Relaxed structures: Hf2TaNbCr8

In Hf2TaNbCr8, every Nb atom was replaced by Ti, V or W. Each began in the structure of Hf2TaNbCr8, and the atoms and the lattice relaxed within its symmetry.

Hf2TaNbCr8 (P-4m2), relaxed in r2SCAN (our DFT code):
{"group": "P-4m2", "cell": {"a": 4.934, "c": 6.97}, "sites": [["Cr", "4j", 0, 0.2508, 0.6245], ["Cr", "4k", 0.25, 0.5, 0.874], ["Hf", "2g", 0, 0.5, 0.2498], ["Nb", "1a", 0, 0, 0], ["Ta", "1c", 0.5, 0.5, 0.5]]}

Hf2TaNbCr8 (P-4m2), relaxed in PBEsol (our DFT code):
{"group": "P-4m2", "cell": {"a": 4.902, "c": 6.932}, "sites": [["Cr", "4j", 0, 0.2508, 0.6246], ["Cr", "4k", 0.2499, 0.5, 0.8741], ["Hf", "2g", 0, 0.5, 0.2496], ["Nb", "1a", 0, 0, 0], ["Ta", "1c", 0.5, 0.5, 0.5]]}

Hf2TaNbCr8 (P-4m2), relaxed in AM05 (VASP):
{"group": "P-4m2", "cell": {"a": 4.887, "c": 6.913}, "sites": [["Cr", "4j", 0, 0.2509, 0.6244], ["Cr", "4k", 0.2501, 0.5, 0.874], ["Hf", "2g", 0, 0.5, 0.2497], ["Nb", "1a", 0, 0, 0], ["Ta", "1c", 0.5, 0.5, 0.5]]}

Hf2TaNbCr8 (P-4m2), relaxed in MS-B86bl (VASP):
{"group": "P-4m2", "cell": {"a": 4.914, "c": 6.94}, "sites": [["Cr", "4j", 0, 0.2509, 0.6245], ["Cr", "4k", 0.2499, 0.5, 0.874], ["Hf", "2g", 0, 0.5, 0.2498], ["Nb", "1a", 0, 0, 0], ["Ta", "1c", 0.5, 0.5, 0.5]]}

Hf2TaNbCr8 (P-4m2), relaxed in HSE06 (our DFT code):
{"group": "P-4m2", "cell": {"a": 4.915, "c": 6.925}, "sites": [["Cr", "4j", 0, 0.2507, 0.6247], ["Cr", "4k", 0.2499, 0.5, 0.8741], ["Hf", "2g", 0, 0.5, 0.2496], ["Nb", "1a", 0, 0, 0], ["Ta", "1c", 0.5, 0.5, 0.5]]}

Hf2TaTiCr8 (P-4m2), relaxed in PBEsol (our DFT code):
{"group": "P-4m2", "cell": {"a": 4.887, "c": 6.917}, "sites": [["Cr", "4j", 0, 0.25, 0.625], ["Cr", "4k", 0.2492, 0.5, 0.8747], ["Hf", "2g", 0, 0.5, 0.2472], ["Ta", "1c", 0.5, 0.5, 0.5], ["Ti", "1a", 0, 0, 0]]}

Hf2TaTiCr8 (P-4m2), relaxed in AM05 (VASP):
{"group": "P-4m2", "cell": {"a": 4.872, "c": 6.895}, "sites": [["Cr", "4j", 0, 0.25, 0.625], ["Cr", "4k", 0.2492, 0.5, 0.8747], ["Hf", "2g", 0, 0.5, 0.2473], ["Ta", "1c", 0.5, 0.5, 0.5], ["Ti", "1a", 0, 0, 0]]}

Hf2TaTiCr8 (P-4m2), relaxed in MS-B86bl (VASP):
{"group": "P-4m2", "cell": {"a": 4.897, "c": 6.939}, "sites": [["Cr", "4j", 0, 0.2501, 0.6248], ["Cr", "4k", 0.2494, 0.5, 0.8746], ["Hf", "2g", 0, 0.5, 0.2474], ["Ta", "1c", 0.5, 0.5, 0.5], ["Ti", "1a", 0, 0, 0]]}

Hf2TaTiCr8 (P-4m2), relaxed in HSE06 (our DFT code):
{"group": "P-4m2", "cell": {"a": 4.89, "c": 6.942}, "sites": [["Cr", "4j", 0, 0.2499, 0.6249], ["Cr", "4k", 0.2493, 0.5, 0.8747], ["Hf", "2g", 0, 0.5, 0.2466], ["Ta", "1c", 0.5, 0.5, 0.5], ["Ti", "1a", 0, 0, 0]]}

Hf2TaVCr8 (P-4m2), relaxed in PBEsol (our DFT code):
{"group": "P-4m2", "cell": {"a": 4.864, "c": 6.878}, "sites": [["Cr", "4j", 0, 0.2494, 0.6269], ["Cr", "4k", 0.2483, 0.5, 0.8761], ["Hf", "2g", 0, 0.5, 0.2458], ["Ta", "1c", 0.5, 0.5, 0.5], ["V", "1a", 0, 0, 0]]}

Hf2TaVCr8 (P-4m2), relaxed in AM05 (VASP):
{"group": "P-4m2", "cell": {"a": 4.848, "c": 6.857}, "sites": [["Cr", "4j", 0, 0.2494, 0.627], ["Cr", "4k", 0.2482, 0.5, 0.8762], ["Hf", "2g", 0, 0.5, 0.2458], ["Ta", "1c", 0.5, 0.5, 0.5], ["V", "1a", 0, 0, 0]]}

Hf2TaVCr8 (P-4m2), relaxed in MS-B86bl (VASP):
{"group": "P-4m2", "cell": {"a": 4.877, "c": 6.886}, "sites": [["Cr", "4j", 0, 0.2496, 0.627], ["Cr", "4k", 0.2484, 0.5, 0.8761], ["Hf", "2g", 0, 0.5, 0.246], ["Ta", "1c", 0.5, 0.5, 0.5], ["V", "1a", 0, 0, 0]]}

Hf2TaVCr8 (P-4m2), relaxed in HSE06 (our DFT code):
{"group": "P-4m2", "cell": {"a": 4.875, "c": 6.866}, "sites": [["Cr", "4j", 0, 0.2495, 0.6275], ["Cr", "4k", 0.2486, 0.5, 0.8764], ["Hf", "2g", 0, 0.5, 0.2456], ["Ta", "1c", 0.5, 0.5, 0.5], ["V", "1a", 0, 0, 0]]}

Hf2TaWCr8 (P-4m2), relaxed in PBEsol (our DFT code):
{"group": "P-4m2", "cell": {"a": 4.877, "c": 6.897}, "sites": [["Cr", "4j", 0, 0.2503, 0.6267], ["Cr", "4k", 0.2489, 0.5, 0.876], ["Hf", "2g", 0, 0.5, 0.2485], ["Ta", "1c", 0.5, 0.5, 0.5], ["W", "1a", 0, 0, 0]]}

Hf2TaWCr8 (P-4m2), relaxed in AM05 (VASP):
{"group": "P-4m2", "cell": {"a": 4.859, "c": 6.874}, "sites": [["Cr", "4j", 0, 0.2502, 0.6269], ["Cr", "4k", 0.2487, 0.5, 0.8761], ["Hf", "2g", 0, 0.5, 0.2483], ["Ta", "1c", 0.5, 0.5, 0.5], ["W", "1a", 0, 0, 0]]}

Hf2TaWCr8 (P-4m2), relaxed in MS-B86bl (VASP):
{"group": "P-4m2", "cell": {"a": 4.886, "c": 6.905}, "sites": [["Cr", "4j", 0, 0.2505, 0.6269], ["Cr", "4k", 0.2488, 0.5, 0.876], ["Hf", "2g", 0, 0.5, 0.2485], ["Ta", "1c", 0.5, 0.5, 0.5], ["W", "1a", 0, 0, 0]]}

Hf2TaWCr8 (P-4m2), relaxed in HSE06 (our DFT code):
{"group": "P-4m2", "cell": {"a": 4.888, "c": 6.896}, "sites": [["Cr", "4j", 0, 0.2508, 0.6272], ["Cr", "4k", 0.2491, 0.5, 0.8761], ["Hf", "2g", 0, 0.5, 0.249], ["Ta", "1c", 0.5, 0.5, 0.5], ["W", "1a", 0, 0, 0]]}
